Relaxed point defects in HfAl3 (I4/mmm)

Each is one defect in a periodic cell, named by the atoms that it adds and removes. Nearby atoms may have rearranged, and its site needn't be the most stable one. Unless it was free, the lattice is the bulk crystal's, which may come from another functional.

One interstitial H atom (Al12HHf4), relaxed in r2SCAN with the lattice free:
17
Lattice="3.9846 3.9846 0 3.9837 -3.9837 0 -9.9593 9.9593 -8.5539" pbc="T T T"
Hf -2.022 5.985 -6.508
Al -4.014 7.977 -6.512
Al -0.03 7.978 -6.496
Hf -2.022 9.97 -6.509
Al -2.072 3.994 -4.324
Al -4.014 5.936 -4.324
Al -0.031 6.035 -4.324
Al -1.972 7.977 -4.324
H -0.031 3.994 -3.987
Al 1.961 2.002 -2.166
Al 1.962 5.986 -2.161
Hf -0.031 3.994 -2.078
Hf 3.954 3.994 -2.092
Al 3.949 -1.985 -0.022
Al 1.958 0.006 -0.022
Al 5.949 0.014 -0.022
Al 3.958 2.005 -0.022
